Relaxed point defects in BaSr3Ti2O8 (Amm2)

Each is one defect in a periodic cell, named by the atoms that it adds and removes. Nearby atoms may have rearranged, and its site needn't be the most stable one. Unless it was free, the lattice is the bulk crystal's, which may come from another functional.

O in place of one Sr atom (Ba6O49Sr17Ti12, charge -3, atomic moments summing to 0.9 μB), relaxed in r2SCAN:
84
Lattice="-11.0898 0 0 -5.5449 8.3169 -6.3928 -5.5449 -8.3169 -6.3928" pbc="T T T"
Ba -19.357 -0.02 -10.907
Ba -13.848 -0.007 -10.847
O -16.613 0.003 -10.726
O -11.053 0.019 -10.736
O -16.64 -2.839 -8.389
O -11.095 -2.825 -8.369
O -8.281 0.027 -8.357
O -16.614 2.79 -8.386
O -11.1 2.762 -8.417
O -13.831 -5.312 -8.258
O -13.793 0.005 -8.293
O -13.869 5.305 -8.258
O -8.192 5.567 -8.283
Sr -16.539 -5.488 -8.202
Sr -11.062 -5.531 -8.174
O -8.503 -5.313 -8.222
Sr -13.81 -2.763 -8.171
Sr -8.295 -2.773 -8.182
Sr -16.598 0 -8.202
Sr -11.065 0.019 -8.176
Sr -13.796 2.735 -8.168
Sr -8.273 2.741 -8.189
Sr -16.584 5.496 -8.166
Sr -11.066 5.509 -8.19
O -15.252 -1.415 -6.487
O -9.685 -1.398 -6.452
O -9.642 4.155 -6.501
O -15.271 -6.89 -6.383
O -12.388 -6.891 -6.394
O -9.685 -6.931 -6.363
O -6.901 -6.93 -6.43
Ti -13.831 -5.611 -6.4
Ti -8.281 -5.567 -6.359
Ti -16.59 -2.785 -6.389
O -6.886 -1.392 -6.434
Ti -8.276 -0.016 -6.388
O -15.229 1.377 -6.426
O -9.685 1.378 -6.409
O -6.869 1.363 -6.416
Ti -16.571 2.755 -6.361
O -12.423 4.141 -6.373
Ti -13.818 5.553 -6.396
O -12.386 6.858 -6.395
O -9.686 6.883 -6.354
Ti -16.548 8.27 -6.399
O -15.248 -4.163 -6.308
O -12.421 -4.164 -6.312
O -6.89 -4.177 -6.342
Ti -11.053 -2.809 -6.333
O -12.439 -1.379 -6.343
Ti -13.826 -0.022 -6.306
O -12.41 1.35 -6.28
Ti -11.035 2.79 -6.326
O -15.235 4.124 -6.305
O -6.875 4.139 -6.328
Ti -8.275 5.529 -6.326
O -15.262 6.831 -6.285
O -6.89 6.885 -6.259
O -9.722 -4.153 -6.239
Sr -11.052 -5.605 -4.514
Sr -5.517 -5.585 -4.526
Sr -10.914 -0.095 -4.461
O -8.288 -0.019 -4.496
Sr -5.564 -0.026 -4.493
O -10.917 3.024 -4.452
Sr -5.488 5.515 -4.501
Sr -11.054 5.575 -4.521
Ba -13.838 -2.812 -4.438
Ba -8.274 -2.743 -4.393
O -14.134 -0.117 -4.435
Ba -13.79 2.728 -4.373
Ba -8.256 2.701 -4.402
O -13.824 -5.571 -4.335
O -8.279 -5.561 -4.324
O -11.056 -2.701 -4.325
O -5.527 -2.709 -4.342
O -5.509 2.7 -4.333
O -13.793 5.512 -4.318
O -8.326 5.491 -4.318
O -12.199 1.197 -2.994
O -5.333 -0.025 -1.972
O -11.092 -0.311 -1.884
Sr -2.718 -0.072 -1.81
Ti -5.544 -0.019 -0.1

O in place of one Ti atom (Ba6O49Sr18Ti11, charge +2, atomic moments summing to 1.7 μB), loosely relaxed in r2SCAN:
84
Lattice="-11.0898 0 0 -5.5449 8.3169 -6.3928 -5.5449 -8.3169 -6.3928" pbc="T T T"
O -11.643 0.061 -12.018
Ba -19.503 -0.013 -10.93
O -16.715 0.001 -10.766
Ba -14.1 -0.027 -10.77
O -11.267 -0.211 -10.697
O -16.618 -2.756 -8.391
O -11.066 -2.741 -8.403
O -11.05 2.737 -8.426
O -16.622 2.763 -8.389
Sr -16.457 -5.458 -8.259
O -13.812 -5.48 -8.312
O -13.827 -0.009 -8.287
O -8.32 -0.006 -8.33
O -13.791 5.452 -8.311
Sr -11.209 -5.556 -8.189
Sr -13.826 -2.76 -8.195
Sr -8.306 -2.654 -8.186
Sr -16.702 0.001 -8.197
Sr -8.318 2.696 -8.207
Sr -13.831 2.76 -8.188
Sr -16.573 5.547 -8.203
Sr -11.187 5.531 -8.21
O -8.056 5.735 -8.194
Sr -11.123 -0.009 -8.132
O -7.19 -6.675 -7.241
O -9.655 -4.162 -6.504
O -9.664 4.16 -6.47
O -12.48 -6.933 -6.406
O -9.735 -6.867 -6.354
O -15.268 -6.766 -6.391
Ti -13.923 -5.551 -6.359
O -12.407 -4.154 -6.39
O -6.908 -4.173 -6.401
O -15.211 -4.078 -6.39
Ti -11.126 -2.767 -6.391
Ti -5.551 -2.766 -6.395
O -15.271 -1.358 -6.383
O -12.452 -1.38 -6.38
O -9.714 -1.354 -6.39
O -6.906 -1.357 -6.39
Ti -13.933 -0.015 -6.357
Ti -8.331 0.01 -6.356
O -15.263 1.364 -6.393
O -12.455 1.376 -6.391
O -9.708 1.367 -6.405
O -6.92 1.4 -6.403
Ti -11.132 2.747 -6.394
Ti -16.627 2.773 -6.411
O -15.198 4.076 -6.39
O -12.391 4.136 -6.393
O -6.842 4.246 -6.366
Ti -13.905 5.53 -6.368
O -15.207 6.776 -6.386
O -12.44 6.91 -6.404
O -9.684 6.92 -6.381
Ti -8.41 5.448 -6.334
Ti -8.399 -5.478 -6.221
O -6.651 7.311 -6.241
Sr -11.113 0.015 -4.648
Sr -11.238 -5.545 -4.511
Sr -5.473 -5.414 -4.538
Sr -5.588 0.021 -4.525
Ba -8.291 2.748 -4.458
Sr -5.491 5.409 -4.509
Sr -11.192 5.544 -4.52
O -8.147 -5.634 -4.396
Ba -13.828 -2.76 -4.418
O -11.038 -2.832 -4.41
O -5.531 -2.792 -4.369
Ba -8.316 -2.708 -4.446
O -13.865 -0.002 -4.379
O -8.306 0.009 -4.36
Ba -13.836 2.747 -4.441
O -11.038 2.787 -4.419
O -5.513 2.754 -4.353
O -8.233 5.595 -4.404
O -13.832 -5.517 -4.329
O -13.803 5.491 -4.318
O -10.969 -0.149 -2.306
O -5.516 0.005 -1.982
Sr -2.887 -0.132 -1.882
O -2.411 2.422 -1.867
Sr -8.456 -0.009 -1.726
Ti -5.61 0.002 -0.024

O in place of one Ti atom (Ba6O49Sr18Ti11, charge -2), loosely relaxed in r2SCAN:
84
Lattice="-11.0898 0 0 -5.5449 8.3169 -6.3928 -5.5449 -8.3169 -6.3928" pbc="T T T"
Ti -11.118 0.016 -12.751
O -11.11 -0.063 -10.755
Ba -19.401 0.022 -10.846
Ba -13.881 -0.011 -10.837
O -19.354 -2.73 -10.685
O -16.643 -0.031 -10.708
O -16.49 -2.902 -8.427
O -11.181 -2.863 -8.441
O -8.706 0.357 -8.379
O -16.533 2.863 -8.433
O -11.147 2.882 -8.408
O -13.88 -5.592 -8.309
O -8.318 -5.616 -8.285
O -13.869 -0.034 -8.301
O -13.818 5.533 -8.286
O -8.312 5.532 -8.301
Sr -16.604 -5.561 -8.209
Sr -11.103 -5.545 -8.204
Sr -13.869 -2.825 -8.21
Sr -11.245 -0.125 -8.225
Sr -13.889 2.826 -8.216
Sr -8.177 2.885 -8.248
Sr -16.605 5.545 -8.2
Sr -11.1 5.58 -8.219
Sr -8.364 -2.746 -8.123
Sr -16.561 0.045 -8.134
O -8.679 0.79 -6.98
O -6.831 -1.481 -6.593
O -9.818 -1.541 -6.488
O -10.009 1.12 -6.505
Ti -11.153 2.837 -6.455
Ti -11.08 -8.313 -6.39
O -12.437 -6.961 -6.375
O -9.696 -6.975 -6.351
O -6.909 -6.946 -6.36
Ti -13.867 -5.518 -6.361
O -15.244 -4.226 -6.352
O -12.487 -4.237 -6.39
O -9.737 -4.245 -6.398
O -6.912 -4.207 -6.413
Ti -11.105 -2.756 -6.376
Ti -16.653 -2.734 -6.435
O -15.252 -1.367 -6.368
O -12.499 -1.419 -6.39
O -15.126 1.434 -6.377
O -12.449 1.393 -6.426
O -6.596 1.405 -6.397
O -9.638 4.042 -6.418
O -6.857 4.189 -6.39
O -9.724 6.845 -6.351
O -15.255 6.907 -6.355
O -12.442 6.924 -6.369
O -6.93 6.903 -6.377
O -15.27 -6.955 -6.338
Ti -8.32 -5.519 -6.343
Ti -13.864 0.024 -6.31
Ti -5.502 2.788 -6.326
O -15.161 4.202 -6.349
O -12.407 4.209 -6.34
Ti -8.304 5.522 -6.332
Ti -13.872 5.581 -6.348
Sr -5.798 -0.048 -4.57
Sr -11.074 -5.528 -4.531
Sr -5.558 -5.503 -4.522
Ba -13.886 -2.762 -4.462
Ba -8.325 -2.584 -4.53
Sr -10.947 -0.068 -4.522
Ba -8.31 2.541 -4.531
Sr -11.069 5.539 -4.505
Sr -5.551 5.515 -4.519
O -8.29 -5.54 -4.354
O -11.11 -2.815 -4.36
O -5.571 -2.768 -4.382
O -13.783 0.002 -4.351
O -11.044 2.709 -4.411
Ba -13.814 2.78 -4.425
O -8.311 5.487 -4.366
O -13.81 -5.558 -4.338
O -5.496 2.84 -4.339
O -8.298 -0.018 -3.987
O -11.108 -0.032 -1.959
O -5.475 -0.034 -1.967
Sr -2.767 -0.009 -1.803
Sr -8.335 0.006 -1.696

O in place of one Ti atom (Ba6O49Sr18Ti11, charge -4), loosely relaxed in r2SCAN:
84
Lattice="-11.0898 0 0 -5.5449 8.3169 -6.3928 -5.5449 -8.3169 -6.3928" pbc="T T T"
Ba -19.633 -0.002 -10.928
Ba -13.641 -0.003 -10.926
O -16.643 -0.009 -10.797
O -11.089 0.692 -10.31
O -11.091 -0.76 -10.236
O -11.095 -2.956 -8.389
O -16.636 -2.693 -8.443
O -16.633 2.691 -8.439
O -11.093 2.906 -8.384
O -13.789 -5.47 -8.345
O -8.397 -5.475 -8.344
Sr -16.64 -0.001 -8.285
O -13.918 0.031 -8.347
O -8.273 0.027 -8.346
O -13.799 5.479 -8.348
O -8.398 5.478 -8.347
Sr -16.642 -5.796 -8.189
Sr -11.093 -5.581 -8.225
Sr -13.828 -2.789 -8.243
Sr -8.358 -2.791 -8.243
Sr -13.824 2.787 -8.237
Sr -8.371 2.789 -8.237
Sr -11.094 5.57 -8.224
Sr -16.636 5.795 -8.194
Sr -11.095 0.061 -8.046
O -6.929 -4.101 -6.451
Ti -16.638 -2.769 -6.484
O -12.488 -1.379 -6.464
O -9.7 -1.378 -6.464
Ti -16.639 2.763 -6.49
O -6.935 4.098 -6.452
O -12.456 -6.915 -6.403
O -9.735 -6.912 -6.397
O -15.194 -6.793 -6.436
O -6.996 -6.796 -6.436
Ti -13.882 -5.572 -6.387
Ti -8.306 -5.574 -6.382
O -15.251 -4.096 -6.449
O -12.445 -4.144 -6.359
O -9.736 -4.139 -6.362
Ti -11.092 -2.831 -6.436
O -15.276 -1.355 -6.43
O -6.912 -1.359 -6.432
Ti -13.895 0.001 -6.414
Ti -8.293 0.002 -6.414
O -15.281 1.359 -6.419
O -12.491 1.389 -6.424
O -9.695 1.387 -6.421
O -6.905 1.356 -6.421
Ti -11.095 2.841 -6.382
O -15.254 4.097 -6.446
O -12.449 4.148 -6.373
O -9.741 4.149 -6.367
Ti -13.886 5.573 -6.39
Ti -8.303 5.573 -6.39
O -15.199 6.792 -6.426
O -6.99 6.793 -6.433
O -12.459 6.916 -6.412
O -9.731 6.917 -6.405
Sr -11.095 -0.017 -4.673
Sr -11.095 -5.559 -4.554
Sr -5.546 -5.429 -4.618
Sr -5.551 5.402 -4.626
Sr -11.096 5.578 -4.552
Ba -13.854 -2.746 -4.491
Ba -8.33 -2.746 -4.491
Sr -5.545 -0.002 -4.538
Ba -13.87 2.751 -4.485
Ba -8.316 2.753 -4.486
O -13.845 -5.498 -4.356
O -8.342 -5.497 -4.356
O -11.094 -2.73 -4.383
O -5.548 -2.737 -4.402
O -13.889 -0.002 -4.396
O -8.291 -0.001 -4.394
O -5.549 2.737 -4.395
O -11.095 2.766 -4.383
O -13.829 5.496 -4.359
O -8.352 5.501 -4.36
O -11.088 0.003 -2.381
O -5.538 0.002 -2.01
Sr -8.571 -0.002 -1.768
Sr -2.535 0.001 -1.77
Ti -5.551 0 -0.02

O in place of one Ti atom (Ba6O49Sr18Ti11, charge -6), loosely relaxed in r2SCAN:
84
Lattice="-11.0898 0 0 -5.5449 8.3169 -6.3928 -5.5449 -8.3169 -6.3928" pbc="T T T"
O -12.384 0.022 -11.936
Sr -11.298 1.983 -11.195
Sr -11.284 -1.932 -11.108
Ba -19.345 0.017 -10.923
O -16.736 -0.001 -10.869
Ba -14.228 0.027 -10.642
O -10.523 0.064 -10.056
O -16.488 -2.687 -8.459
O -8.746 -5.056 -8.399
O -16.486 2.672 -8.442
O -8.723 5.106 -8.365
Sr -11.171 -5.411 -8.271
Sr -16.364 -5.303 -8.287
O -13.806 -5.323 -8.342
O -11.165 -2.691 -8.337
O -8.105 -0.013 -8.281
Sr -8.409 2.646 -8.274
O -11.165 2.746 -8.31
O -13.781 5.344 -8.321
Sr -16.337 5.519 -8.307
Sr -13.829 -2.71 -8.16
Sr -8.381 -2.635 -8.248
Sr -16.633 -0.007 -8.152
O -13.734 -0.019 -8.186
Sr -13.841 2.741 -8.159
Sr -11.163 5.432 -8.246
Sr -11.134 0.001 -7.951
O -6.898 -6.328 -7.066
O -6.869 6.268 -6.884
Ti -8.365 -5.475 -6.558
O -12.395 -6.858 -6.49
O -9.677 -6.917 -6.549
O -15.123 -6.8 -6.494
O -7 -3.921 -6.46
O -7.065 3.853 -6.477
Ti -8.371 5.459 -6.486
O -12.384 6.863 -6.481
O -9.668 6.932 -6.526
O -12.464 -4.095 -6.387
Ti -11.112 -2.78 -6.361
O -9.67 -1.367 -6.367
O -6.855 -1.336 -6.364
Ti -8.237 0.007 -6.355
O -6.832 1.297 -6.374
O -15.227 1.361 -6.363
O -9.656 1.375 -6.395
Ti -11.118 2.778 -6.359
O -15.089 6.834 -6.398
Ti -13.851 -5.545 -6.329
O -15.245 -4.099 -6.319
O -9.789 -4.099 -6.298
Ti -5.548 -2.782 -6.275
O -15.243 -1.349 -6.348
O -12.477 1.373 -6.267
Ti -5.561 2.805 -6.342
O -15.268 4.133 -6.335
O -12.467 4.088 -6.323
Ti -13.856 5.55 -6.299
O -12.467 -1.368 -6.237
Ti -13.886 0.008 -6.233
O -9.821 4.111 -6.237
Sr -11.067 -5.552 -4.577
Sr -11.024 0.009 -4.601
Sr -11.077 5.604 -4.573
O -8.297 -5.57 -4.47
Ba -8.317 -2.787 -4.465
Sr -5.536 0.016 -4.494
Ba -8.302 2.772 -4.467
O -13.67 -5.544 -4.376
Ba -13.858 -2.78 -4.382
O -5.564 -2.64 -4.36
O -8.23 0.009 -4.355
O -5.563 2.642 -4.385
Ba -13.881 2.786 -4.385
O -8.309 5.575 -4.431
O -11.105 -2.851 -4.348
O -13.893 0.008 -4.268
O -11.092 2.695 -4.298
O -13.66 5.559 -4.349
O -10.858 -0.324 -2.391
O -5.723 -0.001 -2.066
Sr -8.54 -0.016 -1.761
Sr -2.051 -0.06 -1.461
Ti -5.512 0.002 -0.212

O in place of one Ti atom (Ba6O49Sr18Ti11, charge +1, atomic moments summing to 0.8 μB), loosely relaxed in r2SCAN:
84
Lattice="-11.0898 0 0 -5.5449 8.3169 -6.3928 -5.5449 -8.3169 -6.3928" pbc="T T T"
Ti -16.698 -0.003 -12.78
O -11.688 -0.04 -12.025
Ba -19.554 -0.009 -10.94
O -16.706 0.015 -10.772
Ba -14.015 -0.028 -10.806
O -11.303 -0.311 -10.627
O -16.626 -2.754 -8.388
O -11.066 -2.758 -8.401
O -11.043 2.74 -8.435
O -16.624 2.762 -8.383
Sr -16.45 -5.461 -8.261
O -13.799 -5.464 -8.315
O -13.854 -0.002 -8.29
O -8.307 -0.009 -8.335
O -13.763 5.437 -8.315
Sr -11.202 -5.555 -8.188
Sr -13.836 -2.757 -8.196
Sr -8.301 -2.651 -8.192
Sr -16.685 0.009 -8.212
Sr -11.134 -0.012 -8.164
Sr -8.312 2.736 -8.196
Sr -13.837 2.775 -8.191
Sr -11.154 5.532 -8.205
Sr -16.6 5.618 -8.151
O -8.111 5.685 -8.212
O -7.182 -6.667 -7.231
O -9.647 -4.152 -6.505
O -9.659 4.168 -6.455
O -12.482 -6.924 -6.402
O -9.728 -6.859 -6.356
O -15.263 -6.741 -6.403
Ti -13.912 -5.547 -6.36
O -6.903 -4.171 -6.395
O -15.208 -4.07 -6.391
O -12.398 -4.148 -6.379
Ti -11.123 -2.761 -6.397
Ti -5.55 -2.765 -6.385
O -12.451 -1.375 -6.394
O -9.708 -1.35 -6.401
O -6.905 -1.357 -6.389
O -15.273 -1.35 -6.377
Ti -13.93 -0.005 -6.366
Ti -8.324 0.016 -6.371
O -15.255 1.373 -6.385
O -12.452 1.383 -6.404
O -9.698 1.371 -6.416
O -6.912 1.395 -6.405
Ti -16.627 2.785 -6.405
Ti -11.116 2.757 -6.4
O -15.203 4.086 -6.388
O -12.381 4.133 -6.39
O -6.857 4.226 -6.353
Ti -13.89 5.538 -6.371
O -15.161 6.788 -6.422
O -12.435 6.913 -6.401
O -9.718 6.912 -6.377
Ti -8.397 5.488 -6.306
O -6.777 7.131 -6.273
Ti -8.404 -5.475 -6.22
Sr -11.111 0.022 -4.666
Sr -5.483 -5.459 -4.554
Sr -11.23 -5.547 -4.502
Sr -5.58 0.029 -4.518
Ba -8.289 2.75 -4.465
Sr -5.498 5.468 -4.533
Sr -11.166 5.555 -4.52
O -8.164 -5.608 -4.392
Ba -13.828 -2.756 -4.429
O -11.039 -2.808 -4.409
O -5.53 -2.796 -4.369
Ba -8.319 -2.702 -4.439
O -13.852 0 -4.376
O -8.306 0.009 -4.361
Ba -13.835 2.751 -4.443
O -11.038 2.775 -4.419
O -8.317 5.546 -4.365
O -13.833 -5.514 -4.325
O -5.51 2.748 -4.35
O -13.798 5.494 -4.319
O -10.954 -0.112 -2.32
O -5.515 0.014 -1.977
O -2.4 2.426 -1.867
Sr -2.859 -0.148 -1.847
Sr -8.439 -0.002 -1.727

O in place of one Ti atom (Ba6O49Sr18Ti11, charge -1, atomic moments summing to 0.9 μB), loosely relaxed in r2SCAN:
84
Lattice="-11.0898 0 0 -5.5449 8.3169 -6.3928 -5.5449 -8.3169 -6.3928" pbc="T T T"
Ti -11.125 0.024 -12.761
Ba -19.402 0.018 -10.861
Ba -13.884 0.002 -10.84
O -11.105 -0.054 -10.736
O -16.645 -0.03 -10.703
O -16.507 -2.916 -8.432
O -11.199 -2.893 -8.437
O -11.092 2.809 -8.393
O -16.519 2.898 -8.433
O -13.871 -5.577 -8.285
O -8.31 -5.586 -8.286
O -13.857 0.009 -8.298
O -8.561 0.255 -8.32
O -13.811 5.52 -8.278
O -8.317 5.537 -8.296
Sr -16.603 -5.557 -8.201
Sr -11.105 -5.554 -8.198
Sr -13.881 -2.832 -8.199
Sr -11.26 -0.082 -8.228
Sr -13.903 2.814 -8.224
Sr -8.227 2.924 -8.213
Sr -16.617 5.562 -8.204
Sr -11.099 5.613 -8.224
Sr -8.352 -2.817 -8.137
Sr -16.558 0.034 -8.148
O -8.626 0.331 -6.933
O -6.837 -1.473 -6.594
O -9.855 -1.508 -6.519
O -9.612 1.2 -6.547
O -6.757 1.488 -6.506
Ti -11.085 -8.305 -6.384
O -12.451 -6.957 -6.355
O -9.707 -6.957 -6.357
O -6.912 -6.935 -6.359
O -12.483 -4.239 -6.362
O -9.739 -4.226 -6.394
O -6.911 -4.204 -6.401
Ti -11.124 -2.773 -6.387
Ti -5.57 -2.741 -6.422
O -15.252 -1.363 -6.39
O -12.523 -1.429 -6.411
O -12.363 1.34 -6.415
O -15.176 1.418 -6.391
Ti -16.605 2.792 -6.367
Ti -11.174 2.87 -6.438
O -9.664 4.085 -6.407
O -12.424 4.175 -6.357
O -6.86 4.223 -6.386
Ti -13.897 5.594 -6.351
O -15.258 6.912 -6.357
O -12.445 6.91 -6.36
O -9.728 6.877 -6.361
O -6.93 6.92 -6.37
O -15.276 -6.949 -6.334
Ti -13.873 -5.523 -6.345
Ti -8.323 -5.519 -6.328
O -15.248 -4.227 -6.341
Ti -13.865 -0.004 -6.307
O -15.191 4.201 -6.347
Ti -8.305 5.546 -6.322
Sr -5.828 -0.009 -4.605
Sr -11.082 -5.524 -4.526
Sr -5.557 -5.511 -4.517
Ba -13.885 -2.749 -4.459
Ba -8.332 -2.578 -4.522
Sr -10.922 -0.04 -4.535
O -11.006 2.646 -4.454
Ba -8.289 2.63 -4.482
Sr -5.555 5.52 -4.513
Sr -11.072 5.57 -4.504
O -11.108 -2.791 -4.369
O -5.576 -2.757 -4.384
O -13.792 0.013 -4.356
Ba -13.84 2.765 -4.435
O -5.517 2.781 -4.368
O -8.326 5.521 -4.354
O -13.838 -5.563 -4.302
O -8.302 -5.537 -4.348
O -13.815 5.571 -4.298
O -8.323 0.012 -4
O -11.116 -0.02 -1.96
O -5.506 -0.021 -1.971
Sr -2.779 0.001 -1.803
Sr -8.329 0.022 -1.695

O in place of one Ti atom (Ba6O49Sr18Ti11, charge -3, atomic moments summing to 0.9 μB), loosely relaxed in r2SCAN:
84
Lattice="-11.0898 0 0 -5.5449 8.3169 -6.3928 -5.5449 -8.3169 -6.3928" pbc="T T T"
Ba -19.506 0 -10.929
Ba -13.771 0.001 -10.926
O -16.639 -0.001 -10.786
O -11.093 -0.673 -10.386
O -11.093 0.67 -10.397
O -11.089 -2.828 -8.44
O -16.636 -2.685 -8.441
O -16.635 2.688 -8.441
O -11.089 2.824 -8.443
O -13.828 -5.506 -8.336
O -8.36 -5.511 -8.336
Sr -16.643 0.001 -8.274
O -13.873 0.002 -8.35
O -8.313 0.002 -8.35
O -13.828 5.506 -8.337
O -8.36 5.512 -8.337
Sr -16.643 -5.801 -8.166
Sr -11.097 -5.57 -8.222
Sr -13.824 -2.79 -8.233
Sr -8.363 -2.79 -8.233
Sr -13.819 2.789 -8.232
Sr -8.366 2.789 -8.232
Sr -11.098 5.568 -8.222
Sr -16.643 5.801 -8.168
Sr -11.096 0.005 -8.012
Ti -16.64 -2.766 -6.5
Ti -16.64 2.767 -6.503
O -12.449 -6.909 -6.407
O -9.738 -6.91 -6.407
O -15.204 -6.801 -6.381
O -6.984 -6.801 -6.375
Ti -13.89 -5.574 -6.38
Ti -8.299 -5.574 -6.378
O -15.253 -4.102 -6.443
O -12.442 -4.135 -6.409
O -9.744 -4.135 -6.412
O -6.933 -4.102 -6.443
Ti -11.095 -2.823 -6.386
O -15.277 -1.355 -6.436
O -12.48 -1.374 -6.435
O -9.706 -1.373 -6.434
O -6.909 -1.355 -6.435
Ti -13.896 0 -6.403
Ti -8.292 0 -6.402
O -15.278 1.357 -6.435
O -12.479 1.375 -6.43
O -9.707 1.375 -6.429
O -6.908 1.357 -6.433
Ti -11.095 2.824 -6.373
O -15.254 4.103 -6.443
O -12.441 4.136 -6.409
O -9.744 4.136 -6.413
O -6.933 4.104 -6.443
Ti -13.89 5.574 -6.381
Ti -8.298 5.575 -6.379
O -15.205 6.8 -6.38
O -6.984 6.802 -6.374
O -12.449 6.91 -6.407
O -9.738 6.91 -6.408
Sr -11.097 -0.004 -4.663
Sr -11.096 -5.559 -4.556
Sr -5.551 -5.372 -4.617
Sr -5.551 5.371 -4.618
Sr -11.096 5.564 -4.555
Ba -13.864 -2.746 -4.488
Ba -8.311 -2.748 -4.487
Sr -5.552 0.001 -4.536
Ba -13.868 2.749 -4.487
Ba -8.307 2.751 -4.487
O -13.814 -5.482 -4.352
O -8.382 -5.484 -4.351
O -11.089 -2.753 -4.403
O -5.544 -2.746 -4.393
O -13.899 0.002 -4.394
O -8.299 0.002 -4.393
O -5.544 2.747 -4.39
O -11.088 2.757 -4.401
O -13.813 5.484 -4.352
O -8.383 5.486 -4.351
O -11.091 0.001 -2.367
O -5.543 0.001 -2.015
Sr -8.575 -0.001 -1.753
Sr -2.518 0.001 -1.752
Ti -5.551 0 -0.051

O in place of one Ti atom (Ba6O49Sr18Ti11, charge -5, atomic moments summing to 0.9 μB), relaxed in r2SCAN:
84
Lattice="-11.0898 0 0 -5.5449 8.3169 -6.3928 -5.5449 -8.3169 -6.3928" pbc="T T T"
Ba -13.78 -0.03 -10.958
Ba -19.524 -0.017 -10.918
O -16.637 -0.021 -10.823
O -11.228 -0.19 -10.474
O -9.908 1.369 -9.536
O -11.053 -2.772 -8.454
O -13.847 -5.518 -8.381
O -8.386 -5.505 -8.368
O -16.631 -2.733 -8.422
O -13.925 -0.036 -8.352
O -16.641 2.701 -8.434
O -8.378 5.454 -8.369
Sr -11.114 -5.55 -8.267
O -8.042 -0.244 -8.295
Sr -16.618 -0.04 -8.255
Sr -8.345 2.713 -8.329
O -11.432 3.064 -8.324
O -13.834 5.431 -8.341
Sr -16.621 -5.782 -8.19
Sr -13.893 -2.805 -8.239
Sr -8.325 -2.797 -8.236
Sr -13.926 2.784 -8.232
Sr -11.121 5.553 -8.249
Sr -16.645 5.768 -8.195
Sr -11.141 -0.057 -8.144
O -12.441 -6.936 -6.497
O -9.746 -6.926 -6.452
O -7.017 -6.833 -6.452
O -12.437 -4.117 -6.542
O -9.705 1.361 -6.538
Ti -11.148 2.828 -6.48
O -12.456 6.897 -6.464
O -15.185 -6.8 -6.384
Ti -13.872 -5.569 -6.378
Ti -8.319 -5.59 -6.429
O -9.745 -4.152 -6.429
O -15.243 -4.133 -6.418
O -6.944 -4.139 -6.449
Ti -11.097 -2.818 -6.436
Ti -5.56 -2.811 -6.397
O -15.271 -1.386 -6.413
O -12.493 -1.387 -6.411
O -9.695 -1.389 -6.436
Ti -13.903 -0.009 -6.402
Ti -8.294 -0.025 -6.449
O -15.289 1.349 -6.424
O -12.511 1.368 -6.434
O -6.922 1.355 -6.434
Ti -16.666 2.789 -6.437
O -15.277 4.11 -6.424
O -9.755 4.112 -6.437
O -6.943 4.108 -6.431
Ti -8.325 5.544 -6.42
Ti -13.895 5.563 -6.386
O -15.2 6.807 -6.444
O -7.02 6.785 -6.444
O -9.749 6.885 -6.442
O -6.871 -1.398 -6.293
O -12.469 4.181 -6.227
Sr -11.073 0.028 -4.698
Sr -5.636 -5.731 -4.609
Sr -11.063 -5.577 -4.575
Sr -5.561 0.001 -4.553
Sr -11.092 5.543 -4.554
Sr -5.544 5.716 -4.617
O -13.552 -5.422 -4.469
Ba -13.853 -2.77 -4.503
Ba -8.333 -2.781 -4.486
Ba -8.363 2.741 -4.523
Ba -13.879 2.759 -4.49
O -8.385 -5.548 -4.377
O -11.092 -2.802 -4.424
O -5.53 -2.807 -4.387
O -13.911 -0.004 -4.392
O -8.316 -0.008 -4.38
O -11.096 2.704 -4.373
O -5.57 2.698 -4.407
O -8.404 5.5 -4.37
O -13.912 5.536 -4.342
O -11.104 -0.038 -2.395
O -5.51 -0.028 -2.056
Sr -8.611 0.014 -1.772
Sr -2.534 -0.018 -1.793
Ti -5.567 -0.013 -0.091
